Relaxed structures from a DFT study of the gas-phase abstraction Rh(cod)Cp + H → Rh(cyclo[CH2CH2CHCHCH2CHCHCH])Cp + H2; cod: 1,5-cyclooctadiene

They can include metastable forms and fragments. Learned potentials proposed many of the starting structures.

The reactants' complex (13 C, 18 H and 1 Rh atoms, doublet), relaxed in ωB97X-D3(BJ):
32
pbc="F F F"
Rh 0.589 -0.049 0.408
C 0.049 -1.59 -0.896
H 0.736 -2.434 -0.755
C 0.547 -0.489 -1.644
H 1.578 -0.573 -2.005
C -0.352 0.436 -2.462
H -1.234 -0.124 -2.811
H 0.18 0.749 -3.374
C -0.769 1.673 -1.654
H -1.732 2.084 -2.013
H -0.02 2.466 -1.803
C -0.828 1.386 -0.164
H -0.716 2.276 0.467
C -1.494 0.277 0.419
H -1.824 0.398 1.457
C -2.283 -0.744 -0.397
H -2.693 -0.258 -1.297
H -3.158 -1.077 0.183
C -1.419 -1.957 -0.772
H -1.784 -2.441 -1.697
H -1.499 -2.713 0.025
C 2.614 0.763 1.016
H 3.207 1.43 0.392
C 1.652 1.145 1.988
H 1.378 2.166 2.251
C 1.142 -0.043 2.624
H 0.408 -0.068 3.429
C 1.755 -1.16 2.018
H 1.584 -2.207 2.267
C 2.621 -0.668 0.979
H 3.249 -1.284 0.334
H -1.484 2.631 3.486
